Relaxed point defects in Mg2GeO4 (Fd-3m)

Each is one defect in a periodic cell, named by the atoms that it adds and removes. Nearby atoms may have rearranged, and its site needn't be the most stable one. Unless it was free, the lattice is the bulk crystal's, which may come from another functional.

One interstitial Li atom (Ge26LiMg52O104, charge +1), loosely relaxed in r2SCAN:
183
Lattice="12.372 0 -4.124 4.124 -12.372 0 0 4.124 -12.372" pbc="T T T"
Mg 12.372 4.119 -16.493
Ge 13.403 -7.22 -15.462
O 8.252 0.015 -14.451
O 12.366 -8.253 -14.424
O 10.303 -6.194 -14.44
O 14.444 -6.188 -14.418
O 12.387 -4.122 -14.446
Mg 14.434 -4.127 -14.433
O 10.318 -2.054 -14.443
Mg 12.377 -2.065 -14.438
Mg 10.309 0.001 -14.439
O 12.366 -0.006 -14.425
Mg 8.245 2.065 -14.438
O 10.307 2.061 -14.438
Ge 11.352 -5.159 -13.415
Ge 7.213 -1.019 -13.419
Ge 11.34 3.089 -13.398
O 10.304 -8.253 -12.373
O 6.185 -8.236 -12.359
Mg 12.365 -8.249 -12.373
O 4.143 -6.195 -12.352
Mg 6.194 -6.182 -12.372
O 8.244 -6.163 -12.363
O 12.374 -6.196 -12.365
Mg 14.422 -6.194 -12.367
O 6.212 -4.129 -12.361
Mg 8.284 -4.088 -12.445
O 10.33 -4.105 -12.393
O 14.451 -4.142 -12.376
Mg 2.063 -2.065 -12.37
O 4.12 -2.06 -12.372
O 12.381 -2.06 -12.382
O 8.269 -2.04 -12.397
Mg 10.327 -2.049 -12.389
O 2.067 -0.007 -12.373
Mg 4.122 -0.001 -12.374
O 6.178 0.005 -12.369
O 10.319 0.004 -12.382
Mg 12.377 -0.005 -12.372
O 4.125 2.057 -12.362
Mg 6.182 2.061 -12.373
O 8.239 2.071 -12.381
O 14.44 -8.249 -12.344
O 12.375 2.066 -12.346
Ge 9.276 -7.215 -11.337
Ge 5.156 -3.092 -11.343
Ge 13.42 -3.091 -11.346
Ge 1.031 1.026 -11.337
Ge 9.272 1.03 -11.349
O 8.368 -3.995 -10.437
Mg 6.184 -8.276 -10.326
O 8.231 -8.251 -10.289
Mg 14.357 -8.286 -10.269
O 4.141 -8.239 -10.303
O 12.346 -8.243 -10.314
Mg 4.115 -6.19 -10.314
O 10.301 -6.161 -10.306
Mg 12.371 -6.188 -10.31
O 14.443 -6.215 -10.312
O 6.236 -6.145 -10.258
O 4.131 -4.142 -10.296
Mg 10.38 -4.091 -10.346
O 12.395 -4.134 -10.304
O 2.063 -2.073 -10.313
O 6.209 -2.071 -10.307
Mg 8.281 -1.991 -10.349
O 10.328 -2.047 -10.331
O 4.129 -0.001 -10.315
Mg 6.179 -0.001 -10.311
O 8.231 0.012 -10.304
O 12.389 -0.013 -10.313
Mg 4.119 2.05 -10.311
O 10.292 2.044 -10.286
Mg 12.34 1.993 -10.271
O 2.063 2.064 -10.29
O 6.168 2.056 -10.312
Ge 7.353 -4.966 -9.435
Ge 11.327 -9.289 -9.272
Ge 3.095 -1.036 -9.277
Ge 11.349 -1.033 -9.269
Mg 10.317 -6.179 -8.255
O 12.367 -6.18 -8.253
O 8.213 -6.131 -8.303
O 6.228 -4.145 -8.286
O 10.304 -4.126 -8.273
Mg 6.189 -2.052 -8.252
O 8.244 -2.071 -8.272
O 6.188 -0.005 -8.254
O 12.364 -10.317 -8.234
Mg 14.419 -10.328 -8.227
Mg 8.282 -8.287 -8.245
O 14.411 -8.271 -8.223
O 6.131 -8.217 -8.189
O 10.3 -8.232 -8.239
Li 6.372 -6.371 -8.243
O 4.145 -6.23 -8.208
Mg 4.12 -4.12 -8.248
Mg 12.377 -4.125 -8.244
O 4.138 -2.075 -8.244
O 12.38 -2.074 -8.236
O 2.061 0 -8.24
Mg 8.243 -0.001 -8.245
O 10.3 -0.008 -8.234
Mg 2.054 2.049 -8.237
O 4.108 2.063 -8.249
Ge 13.39 -7.216 -7.201
Ge 9.279 -3.093 -7.219
Ge 5.155 1.027 -7.213
Ge 4.964 -7.357 -7.059
O 6.164 -10.306 -6.187
O 10.309 -10.303 -6.181
Mg 12.369 -10.313 -6.177
O 14.428 -10.323 -6.172
O 12.358 -8.255 -6.169
O 8.246 -8.232 -6.202
Mg 10.315 -8.249 -6.181
O 6.142 -6.239 -6.235
Mg 8.273 -6.184 -6.168
O 10.304 -6.188 -6.202
O 14.439 -6.182 -6.178
O 4.139 -4.131 -6.198
Mg 6.185 -4.115 -6.177
O 8.233 -4.14 -6.189
O 12.377 -4.122 -6.192
O 2.078 -2.061 -6.179
Mg 4.127 -2.062 -6.185
O 6.184 -2.073 -6.2
O 10.312 -2.065 -6.179
Mg 12.374 -2.068 -6.18
Mg 2.068 -0.005 -6.183
O 4.119 -0.008 -6.179
O 8.252 0.001 -6.192
Mg 10.31 -0.006 -6.178
O 12.368 -0.018 -6.167
O 3.995 -8.372 -6.057
Ge 7.213 -9.28 -5.154
Ge 3.091 -5.159 -5.153
Ge 11.342 -5.155 -5.155
Ge 7.214 -1.033 -5.155
Ge 15.463 -9.289 -5.136
O 4.105 -10.333 -4.099
O 8.25 -10.313 -4.125
Mg 10.308 -10.311 -4.123
O 12.365 -10.308 -4.122
O 10.314 -8.252 -4.135
Mg 12.373 -8.251 -4.121
O 6.159 -8.246 -4.132
O 14.431 -8.247 -4.11
O 4.127 -6.214 -4.132
Mg 6.178 -6.195 -4.122
O 8.231 -6.18 -4.139
O 12.378 -6.192 -4.122
O 2.064 -4.123 -4.117
O 6.186 -4.142 -4.136
Mg 8.245 -4.12 -4.124
O 10.302 -4.121 -4.125
Mg 2.065 -2.065 -4.121
O 4.121 -2.061 -4.132
O 8.251 -2.068 -4.123
Mg 10.309 -2.064 -4.123
O 12.368 -2.06 -4.122
O 2.07 -0.009 -4.125
Mg 4.125 -0.003 -4.122
O 6.179 0.003 -4.121
O 10.317 -0.008 -4.121
Mg 4.086 -8.287 -4.049
Ge 5.159 -11.357 -3.076
Ge 9.282 -7.211 -3.107
Ge 5.154 -3.097 -3.095
O 6.194 -10.306 -2.053
Mg 8.248 -10.314 -2.064
Mg 6.186 -8.25 -2.061
O 8.239 -8.254 -2.085
Mg 4.123 -6.186 -2.059
O 6.178 -6.194 -2.069
Mg 2.063 -4.125 -2.058
O 4.12 -4.134 -2.059
O 2.059 -2.068 -2.063
O 6.188 -2.06 -2.059
O 4.127 0.007 -2.064
Mg 6.184 -0.002 -2.063
O 4.132 -8.246 -2.037
Ge 3.094 -1.032 -1.029
